Relaxed point defects in CuMg2Zr (P4/mmm)

Each is one defect in a periodic cell, named by the atoms that it adds and removes. Nearby atoms may have rearranged, and its site needn't be the most stable one. Unless it was free, the lattice is the bulk crystal's, which may come from another functional.

One interstitial N atom (Cu12Mg24NZr12, net moment 2.2 μB), relaxed in r2SCAN with the lattice free:
49
Lattice="6.1491 -6.1492 0.0001 -9.2238 9.2238 7.993 -9.2172 -9.2171 0" pbc="T T T"
Cu -3.049 -12.282 0.023
Cu -6.124 -9.208 0.019
Cu 0.04 -9.223 0.019
Cu 0.053 -6.168 0.014
Cu 3.109 -6.154 0.019
Cu -3.035 -6.148 0.022
Cu -3.021 -3.093 0.028
Cu 0.034 -3.08 0.022
Cu -9.174 -9.204 0.051
Cu -6.128 -6.158 0.051
Mg -1.496 -7.686 1.635
Mg -1.486 -4.628 1.643
Mg 1.571 -4.618 1.635
Mg -4.562 -1.552 1.644
Mg -7.653 -10.772 1.657
Mg -4.584 -10.747 1.656
Mg -10.744 -7.683 1.657
Mg -7.658 -7.673 1.676
Mg -4.559 -7.678 1.657
Mg -7.649 -4.588 1.657
Mg -4.568 -4.61 1.658
Mg -1.504 -1.547 1.658
N -7.665 -7.666 4.017
Zr -9.22 -6.111 4.017
Zr -6.099 -6.129 4.017
Zr -12.26 -3.072 4.017
Zr -3.002 -3.112 4.017
Zr -9.149 -3.032 4.017
Zr -6.099 -3.015 4.017
Zr -9.137 0.02 4.017
Zr -6.078 -0.036 4.017
Zr -3.1 -0.015 4.017
Zr 0.015 -0.015 4.017
Zr -6.135 3.023 4.017
Zr -3.082 3.034 4.017
Mg -10.744 -7.683 6.378
Mg -13.802 -4.623 6.378
Mg -10.733 -4.598 6.378
Mg -7.649 -4.588 6.378
Mg -4.562 -1.552 6.391
Mg -13.807 -1.524 6.358
Mg -10.709 -1.529 6.378
Mg -7.645 -1.537 6.4
Mg -10.717 1.539 6.377
Mg -7.635 1.521 6.392
Mg -4.578 1.531 6.4
Mg -7.654 4.602 6.377
Cu -15.323 -3.055 7.984
Cu -12.277 -0.009 7.984
